Relaxed structures: amorphous Zr53Mg47 oxynitride with 46% N

A learned potential made each cell by melting and quenching, and DFT then relaxed it at 0 K.

A cell of the glass, with its volume free (Mg21N26O30Zr24), relaxed in r2SCAN+rVV10:
101
Lattice="10.9525 0 0 0 10.9525 0 0 0 10.9525" pbc="T T T"
N 10.283 1.552 0.058
Zr 0.315 7.769 0.104
Mg 3.046 6.543 0.328
Zr 5.063 3.963 0.447
O 1.463 9.596 0.407
O 4.32 8.066 0.526
Mg 8.194 9.648 0.467
Zr 6.358 1.043 0.619
Mg 9.838 4.732 1.041
O 4.65 2.006 1.246
O 0.87 4.303 1.204
Mg 7.565 6.667 1.411
O 9.595 6.703 1.413
O 2.051 1.319 1.533
O 1.556 6.85 1.594
N 6.594 4.709 1.71
N 6.227 10.313 1.747
Zr 9.744 1.503 2.018
N 7.619 1.722 2.066
O 3.715 4.419 2.094
Mg 1.669 10.339 2.257
Zr 5.029 8.84 2.421
N 8.951 10.312 2.547
Zr 3.292 2.42 2.746
N 9.575 3.456 2.669
N 6.279 7.312 2.808
Mg 5.129 5.67 2.885
Zr 1.798 5.284 2.963
Mg 10.354 7.258 3.055
Zr 7.592 3.517 3.185
O 0.575 8.841 3.288
O 0.253 0.663 3.415
N 3.243 9.588 3.39
Zr 7.192 0.102 3.531
O 1.876 3.433 4.004
N 3.406 6.335 3.96
Zr 10.071 10.034 4.119
N 0.386 6.031 4.307
Mg 7.231 7.886 4.411
Zr 2.276 8.081 4.403
N 4.002 1.786 4.475
Mg 10.355 4.21 4.472
O 9.201 8.049 4.559
N 6.047 9.663 4.6
O 7.132 1.893 4.714
Mg 1.138 1.665 4.814
Mg 4.109 10.757 4.818
N 8.378 4.252 5.078
O 8.855 0.074 5.459
Mg 3.304 3.46 5.615
Zr 4.497 6.135 5.75
N 5.327 4.283 5.767
Mg 5.556 2.109 5.885
N 10.762 2.813 5.902
O 6.403 7.027 6.019
Zr 10.395 7.132 5.991
O 3.826 8.272 5.974
Zr 8.779 2.284 6.148
N 1.228 8.14 6.265
N 1.659 0.571 6.51
Zr 7.39 5.056 6.589
Zr 5.66 9.082 6.612
N 5.029 0.142 7.004
N 3.046 5.743 7.183
Mg 0.679 9.844 7.2
N 9.246 6.143 7.326
Mg 8.732 10.391 7.364
O 3.181 2.685 7.51
O 9.894 8.842 7.456
Zr 0.628 2.091 7.605
N 7.839 3.279 7.732
Zr 2.688 7.732 7.794
Zr 3.206 0.503 7.936
O 7.274 9.211 7.931
N 9.768 1.121 7.985
O 2.134 9.701 8.521
N 4.627 8.415 8.555
Zr 2.983 4.342 8.698
Mg 10.199 4.973 8.761
O 7.029 6.172 8.761
Zr 8.741 7.666 8.807
N 0.942 3.873 8.909
Mg 5.966 10.468 8.973
O 1.676 1.163 9.515
Zr 8.681 1.928 9.549
Mg 7.375 4.402 9.474
O 10.242 6.649 9.752
Zr 5.577 7.22 9.845
O 1.98 7.319 9.8
O 4.314 0.043 9.933
N 7.545 0.283 10.057
N 4.417 5.473 10.106
O 9.158 4.04 10.222
O 6.437 2.914 10.307
Mg 3.17 9.265 10.252
Mg 0.29 10.776 10.259
O 9.899 9.192 10.372
O 3.101 3.171 10.499
O 7.402 7.899 10.705
Zr 1.013 2.896 10.754
Mg 3.248 1.242 10.929

A cell of the glass, with its volume free (Mg22N26O31Zr24), relaxed in r2SCAN+rVV10:
103
Lattice="11.0693 0 0 0 11.0693 0 0 0 11.0693" pbc="T T T"
Mg 5.443 0.927 0.057
O 0.569 3.387 0.166
Zr 5.068 9.063 0.238
N 0.134 6.14 0.448
N 5.439 6.907 0.389
Zr 0.115 10.068 0.531
N 6.739 10.243 0.466
O 3.366 4.589 0.855
Zr 7.1 5.759 0.894
O 8.629 7.006 0.998
Mg 2.741 0.531 1.157
Mg 8.245 8.92 1.248
O 8.477 3.731 1.406
Mg 1.634 5.234 1.577
O 2.576 7.203 1.621
O 4.131 10.178 1.591
Mg 4.151 2.912 1.658
O 5.883 1.861 1.801
Mg 10.459 3.521 1.832
N 1.479 10.228 1.952
O 10.102 8.885 2.106
Mg 10.295 6.746 2.225
O 5.975 4.794 2.321
Zr 4.301 6.139 2.303
Mg 6.706 0.045 2.535
N 2.948 1.772 2.925
Zr 2.796 8.95 2.916
O 0.103 2.01 2.956
Zr 7.079 3.069 3.029
O 8.166 1.292 3.11
N 0.33 4.912 3.122
O 7.67 9.225 3.073
N 4.661 7.913 3.296
Mg 1.125 0.275 3.519
N 3.066 4.916 3.611
Zr 1.749 3.213 3.895
Zr 9.601 9.032 4.089
O 9.892 7.04 4.241
N 8.512 3.899 4.317
Mg 1.632 6.289 4.284
O 1.501 8.189 4.269
Zr 9.724 1.561 4.367
Zr 6.202 8.7 4.395
N 5.811 10.901 4.438
Zr 3.984 0.968 4.539
O 2.722 10.489 4.559
O 5.841 3.376 4.677
N 10.61 10.8 4.777
Zr 10.202 4.933 4.893
Mg 4.118 4.135 5.205
O 6.461 6.751 5.215
N 2.857 2.49 5.553
O 8.214 9.236 5.64
N 10.946 2.973 5.652
Zr 7.154 4.835 5.674
Mg 1.575 9.333 5.922
O 8.49 1.275 6.086
O 0.885 5.986 6.149
Zr 6.814 0.083 6.318
O 5.692 9.121 6.507
O 4.151 5.432 6.593
N 9.094 5.401 6.589
Mg 5.14 7.117 6.711
Mg 9.716 10.548 6.847
Zr 1.419 1.765 6.918
Mg 10.454 7.059 7.035
O 5.226 0.89 7.206
Zr 9.292 2.933 7.186
O 11 8.97 7.161
N 3.103 8.065 7.259
N 7.314 3.646 7.389
Zr 2.491 6.157 7.407
Mg 7.414 8.487 7.392
N 2.258 10.946 7.48
Zr 4.046 9.88 7.685
O 10.513 1.184 7.873
N 7.881 10.35 8.04
N 6.62 6.763 8.142
Mg 5.788 2.6 8.284
Zr 8.122 5.477 8.517
N 1.72 2.683 8.679
Mg 1.001 9.716 8.701
O 9.932 6.525 8.938
O 4.671 4.054 9.033
N 9.609 3.584 9.204
Mg 2.875 0.696 9.443
N 2.068 5.677 9.378
Mg 5.428 5.816 9.571
N 4.248 10.016 9.684
O 6.8 1.642 9.833
Zr 0.076 1.868 9.81
Zr 0.143 5.038 9.897
Zr 8.027 10.842 9.965
Zr 3.082 3.647 10.058
N 1.097 0.224 10.313
N 7.126 4.738 10.256
O 0.73 8.605 10.317
Zr 8.15 2.994 10.58
Mg 10.014 7.58 10.569
O 9.282 9.399 10.665
O 9.372 1.175 10.813
Mg 1.891 7.185 10.82
N 3.666 1.863 10.922

A cell of the glass, with its volume free (Mg21N26O30Zr24), relaxed in r2SCAN+rVV10:
101
Lattice="10.9281 0 0 0 10.9281 0 0 0 10.9281" pbc="T T T"
N 8.237 7.242 0.169
Mg 5.902 4.058 0.737
O 2.475 3.132 0.804
N 2.035 6.322 0.855
Mg 7.026 8.522 1.133
N 0.305 0.911 1.228
Zr 8.963 5.581 1.151
N 10.774 4.463 1.331
N 8.398 1.7 1.351
Zr 4.016 6.994 1.638
N 5.445 2.227 1.835
O 7.472 4.422 1.826
N 4.71 5.149 2.056
Zr 2.025 10.798 2.147
O 8.359 9.645 2.171
O 3.904 9.833 2.25
Zr 9.54 0.374 2.276
Mg 0.726 2.716 2.372
Zr 3.797 3.321 2.458
Zr 1.094 5.664 2.601
N 5.866 7.775 2.648
Mg 7.233 2.665 2.717
Mg 4.882 0.573 2.911
O 8.495 6.559 2.939
Mg 6.531 5.796 3.034
N 2.814 1.397 3.181
N 2.921 7.23 3.443
O 0.792 9.801 3.484
Mg 7.794 8.397 3.582
N 1.887 4.153 3.701
O 10.471 1.491 3.772
N 0.14 6.665 4.125
Zr 4.673 8.75 4.087
O 5.886 10.367 4.222
Zr 1.463 8.2 4.625
O 7.323 2.168 4.72
N 4.287 3.638 4.707
O 9.898 4.033 4.671
Zr 3.556 5.606 4.75
Zr 9.253 5.971 4.76
O 7.043 5.095 4.889
Zr 2.743 2.212 5.129
Mg 0.027 10.734 5.111
Zr 9.292 2.17 5.319
Mg 7.073 0.245 5.508
Mg 0.766 4.69 5.504
N 4.916 7.066 5.462
N 8.096 7.704 5.46
Mg 6.073 3.467 5.571
N 3.108 9.261 5.687
N 9.097 0.106 5.833
O 1.325 0.896 6.005
O 3.941 1.002 6.249
O 0.174 8.81 6.227
N 2.273 6.455 6.287
Zr 6.737 6.545 6.365
O 1.839 3.469 6.603
Mg 9.129 9.062 6.563
O 10.349 5.629 6.735
Zr 3.789 7.931 7.116
O 9.751 2.557 7.253
Zr 2.396 10.65 7.342
O 5.416 3.138 7.484
Zr 0.65 7.074 7.453
N 6.884 0.108 7.592
O 7.76 5.084 7.628
Mg 0.807 2.193 7.807
Mg 3.401 3.566 7.835
Zr 5.101 1.071 8.006
Mg 8.861 0.869 8.078
Mg 9.724 4.355 8.194
N 5.706 7.233 8.17
O 2.008 8.555 8.282
N 4.333 9.908 8.319
O 0.56 0.274 8.362
N 8.403 8.204 8.363
O 2.864 1.694 8.492
Zr 6.593 9.228 8.497
Mg 6.823 3.7 8.716
N 0.731 6.303 9.336
Zr 7.649 6.395 9.344
O 3.191 4.668 9.389
O 7.917 2.259 9.481
O 0.191 3.212 9.503
Mg 4.547 6.084 9.569
O 6.102 5.014 10.005
O 9.091 10.831 9.991
N 5.16 1.086 10.105
O 8.867 4.79 10.06
Mg 9.19 8.799 10.185
Zr 1.741 7.779 10.35
Zr 0.381 10.891 10.323
Mg 3.229 1.806 10.454
Zr 1.416 4.632 10.479
Zr 4.274 9.938 10.453
N 3.958 7.85 10.59
O 6.525 9.705 10.561
Zr 7.183 0.897 10.77
Mg 9.532 2.957 10.799
O 0.108 8.952 10.784
N 2.418 10.667 10.877

A cell of the glass, with its volume free (Mg21N26O30Zr24), relaxed in r2SCAN+rVV10:
101
Lattice="10.9549 0 0 0 10.9549 0 0 0 10.9549" pbc="T T T"
Zr 1.233 2.677 0.146
N 6.725 9.876 0.051
Zr 4.323 3.438 0.326
Zr 2.131 6.011 0.47
Mg 10.12 5.31 0.707
Mg 9.437 2.366 0.856
N 8.324 6.675 0.871
N 4.051 10.26 0.92
Zr 5.898 0.605 1.046
N 2.883 2.028 1.018
N 0.955 9.735 1.157
N 7.804 1.444 1.389
O 3.91 5.122 1.435
Zr 10.396 8.452 1.385
O 5.507 7.725 1.508
N 0.905 4.746 1.785
Mg 7.104 8.812 1.825
N 0.122 1.949 1.908
O 5.389 2.718 1.895
N 2.527 7.289 2.114
Mg 7.225 3.316 2.199
Zr 2.763 9.366 2.231
O 9.047 4.158 2.268
Mg 0.342 0.104 2.572
Zr 4.455 6.595 2.745
N 9.4 10.052 2.725
Zr 8.243 6.145 2.81
O 6.513 5.101 2.862
O 6.362 10.572 2.893
Zr 10.925 3.459 3.094
Mg 2.808 1.816 3.166
Mg 1.096 6.305 3.153
Zr 8.137 0.725 3.376
N 10.237 7.304 3.363
O 2.129 10.885 3.537
Mg 5.275 3.743 3.691
N 7.315 7.821 3.855
N 4.005 8.558 4.017
O 7.016 2.523 4.082
O 1.495 2.967 4.355
Zr 9.087 8.852 4.394
O 4.09 2.477 4.62
N 4.532 5.548 4.646
Zr 5.815 9.381 4.606
O 9.839 2.298 4.716
O 1.712 5.957 4.985
Mg 2.91 4.215 5.112
N 7.879 10.516 5.129
Mg 2.92 10.164 5.271
Mg 8.282 3.36 5.381
Mg 6.589 6.336 5.358
Mg 5.858 1.724 5.575
O 8.224 5.285 5.715
Zr 3.738 7.127 5.781
Zr 0.606 7.373 5.971
N 4.941 10.779 6.01
Zr 0.493 2.25 6.134
O 10.249 9.002 6.119
O 1.837 0.632 6.303
N 5.565 7.942 6.314
N 2.164 8.554 6.419
Mg 3.468 1.749 6.513
O 7.565 2.101 6.701
O 2.281 3.322 6.792
Zr 8.346 0.28 7.001
Mg 0.675 10.208 7.112
O 5.04 2.574 7.246
O 10.265 0.831 7.355
N 10.683 3.636 7.483
Mg 9.24 5.358 7.469
O 3.229 5.999 7.554
Zr 5.464 9.549 7.614
N 0.297 6.41 7.726
Zr 1.617 4.719 8.097
O 7.455 9.778 8.061
Mg 2.552 8.361 8.548
Zr 6.27 2.742 8.725
O 8.058 4.138 8.71
O 8.693 6.857 8.832
O 0.812 9.292 8.846
Zr 9.535 2.622 8.887
O 7.861 1.34 9.049
N 4.002 9.762 9.035
Mg 4.458 5.964 9.097
Zr 10.532 7.674 9.245
N 6.073 7.323 9.461
Mg 7.725 8.603 9.625
O 1.591 1.165 9.674
N 5.643 4.438 9.888
N 2.315 4.283 10.027
Zr 7.268 5.81 10.03
O 3.267 7.24 10.102
Zr 3.402 0.467 10.244
N 5.098 1.631 10.179
Mg 0.316 10.598 10.257
O 10.057 1.173 10.361
O 9.517 9.254 10.431
O 10.069 3.735 10.523
Mg 8.386 0.122 10.602
Zr 4.93 8.618 10.691
N 0.242 6.929 10.951

A cell of the glass, with its volume free (Mg22N26O31Zr24), relaxed in r2SCAN+rVV10:
103
Lattice="10.9979 0 0 0 10.9979 0 0 0 10.9979" pbc="T T T"
Zr 0.09 10.269 0.047
O 8.648 5.063 0.116
N 3.416 4.819 0.282
N 0.565 1.121 0.602
N 4.543 8.45 0.641
Mg 4.865 10.906 0.664
Mg 7.632 1.698 0.851
O 6.215 3.115 0.861
N 3.735 1.701 0.976
O 6.368 6.218 0.987
Mg 4.386 6.379 1.03
O 9.836 8.743 1.034
N 6.986 10.585 1.035
Zr 6.601 8.372 1.097
Mg 10.743 2.864 1.41
N 1.613 9.537 1.449
Zr 7.568 4.597 1.845
Zr 2.131 0.799 1.995
Zr 1.968 4.83 2.04
N 8.832 2.884 2.063
Zr 0.315 7.52 2.129
N 0.104 5.501 2.317
N 2.559 6.873 2.344
Zr 3.295 8.864 2.396
Mg 5.336 2.46 2.585
Mg 9.053 9.58 2.579
N 4.249 10.688 2.638
O 1.362 2.82 2.663
O 9.828 0.2 3.18
N 7.282 8.626 3.222
O 6.164 4.26 3.305
O 8.401 5.674 3.473
Zr 6.069 10.454 3.487
N 6.868 1.334 3.834
Zr 8.828 1.807 3.81
N 10.323 8.244 3.823
Mg 10.184 4.973 4.049
O 2.673 4.747 4.052
N 1.815 0.557 4.158
O 4.203 2.615 4.165
Zr 2.224 2.581 4.547
Mg 4.644 4.546 4.456
Zr 8.419 7.468 4.535
O 3.408 8.692 4.541
Mg 2.909 6.719 4.609
Mg 10.963 10.607 4.689
Mg 7.432 4.58 4.93
O 9.246 3.464 5.029
Mg 5.564 1.946 5.408
O 4.696 6.329 5.362
N 5.716 10.285 5.51
Mg 0.271 7.809 5.626
Zr 2.867 10.403 5.578
O 10.479 5.949 5.739
N 9.656 0.73 6.016
Mg 4.906 8.314 6.013
O 5.949 3.82 6.056
N 1.28 3.19 6.242
N 7.558 6.301 6.22
O 8.735 8.848 6.182
Zr 7.715 10.69 6.223
O 1.93 7.001 6.3
N 1.033 9.694 6.329
O 3.733 1.255 6.449
Mg 1.209 5.236 6.567
Zr 10.358 2.508 6.753
O 6.774 1.457 6.932
Zr 5.49 5.544 7.124
Mg 9.233 5.483 7.178
Mg 3.148 2.825 7.536
N 3.869 9.51 7.524
O 3.572 4.825 7.705
Mg 2.144 8.393 7.746
Zr 5.095 0.196 7.772
O 8.973 3.61 7.845
Zr 7.707 7.874 7.771
N 5.69 7.394 7.909
N 6.944 9.999 7.957
Zr 10.957 10.527 7.986
O 0.201 1.493 8.375
Zr 7.099 2.844 8.418
O 0.663 5.189 8.501
O 5.076 2.173 8.798
O 6.363 4.665 8.932
N 9.067 6.647 8.863
O 3.049 7.268 9.335
Zr 4.797 8.561 9.276
O 2.663 3.055 9.378
Zr 2.501 5.184 9.4
N 1.229 9.673 9.381
N 9.519 10.083 9.49
O 5.157 10.588 9.765
O 7.729 1.607 9.856
Zr 7.545 10.481 9.91
Mg 1.037 2.251 9.983
Zr 10.381 5.441 10.148
Mg 7.263 6.026 10.087
N 7.188 8.278 10.133
Mg 9.393 8.145 10.208
Zr 4.4 3.011 10.671
Mg 2.028 8.253 10.672
O 0.561 3.949 10.939
O 0.428 7.012 10.85

A cell of the glass, with its volume free (Mg21N26O30Zr24), relaxed in r2SCAN+rVV10:
101
Lattice="10.9941 0 0 0 10.9941 0 0 0 10.9941" pbc="T T T"
Zr 6.904 2.329 0.02
N 10.42 8.451 0.021
N 2.151 0.915 0.237
O 3.161 3.779 0.158
N 10.406 0.337 0.3
Zr 7.298 5.413 0.368
O 2.082 8.628 0.591
N 5.174 1.281 0.706
Mg 5.615 7.648 0.739
N 0.21 3.188 0.899
Zr 8.955 10.132 1.003
N 1.143 6.043 1.144
N 7.827 3.555 1.35
Mg 3.246 5.51 1.44
O 4.814 9.267 1.438
Mg 0.676 1.306 1.627
Mg 3.792 2.515 1.725
Zr 0.099 7.84 1.941
N 6.603 6.422 2.077
Zr 5.616 0 2.169
N 7.653 0.359 2.22
Mg 3.092 8.653 2.321
Zr 0.195 4.625 2.42
O 4.363 4.152 2.565
N 9.343 8.995 2.719
Mg 8.478 2.327 3.01
O 10.092 6.358 2.981
Mg 6.2 4.593 3.057
O 3.469 6.835 3.093
Mg 8.082 7.295 3.193
O 4.429 1.178 3.401
N 1.268 8.699 3.362
N 1.347 0.989 3.518
O 1.624 4.02 3.611
Mg 5.353 7.229 3.612
O 9.904 3.631 3.806
Mg 3.399 4.918 4.127
O 6.664 8.768 4.12
Zr 8.4 10.361 4.135
O 7.125 3.205 4.239
O 3.909 9.362 4.304
Mg 0.164 10.23 4.287
N 9.692 0.967 4.54
Zr 0.439 2.376 4.701
O 5.519 5.624 4.721
Zr 2.759 0.185 4.844
Mg 10.132 7.24 4.78
Zr 5.496 2.079 5.015
Zr 2.222 7.97 5.025
Mg 8.572 4.472 5.055
O 8.389 6.433 5.051
N 6.863 0.394 5.229
O 9.797 9.183 5.415
O 3.941 3.482 5.512
Zr 5.537 9.865 5.545
O 3.255 6.295 5.958
N 1.634 9.736 6.029
N 4.345 0.582 6.127
Mg 8.395 1.607 6.099
N 0.63 7.057 6.106
O 1.654 1.461 6.166
O 1.035 3.986 6.415
Zr 5.025 5.002 6.532
Mg 7.6 7.253 6.667
O 9.018 3.462 6.782
Mg 2.668 2.937 6.988
N 6.133 3.008 6.981
O 6.223 8.763 7.073
Zr 10.861 8.725 7.162
Zr 1.704 5.73 7.354
O 6.737 5.658 7.475
O 8.595 0.359 7.623
Mg 1.856 0.123 7.701
Mg 5.017 1.551 7.771
Mg 10.722 3.456 7.78
N 8.952 8.175 7.921
O 3.574 4.791 8.05
Zr 7.44 3.868 8.224
Zr 7.232 10.101 8.333
O 0.218 10.249 8.625
O 3.267 1.884 8.667
O 0.351 1.866 8.768
N 1.442 7.316 8.862
O 5.781 0.345 9.011
N 0.834 4.553 9.104
Zr 9.708 0.816 9.313
N 2.93 9.917 9.306
N 8.512 2.462 9.595
Mg 4.321 4.71 9.88
Zr 8.73 7.819 9.869
Zr 3.026 7.968 9.888
N 6.231 4.033 10.065
N 8.075 9.94 10.138
Zr 3.851 0.548 10.158
Zr 1.531 2.923 10.314
Zr 0.305 6.123 10.291
O 6.85 7.259 10.321
N 9.2 5.695 10.472
Zr 1.001 10.077 10.54
O 4.16 6.518 10.871
Mg 9.497 3.632 10.966
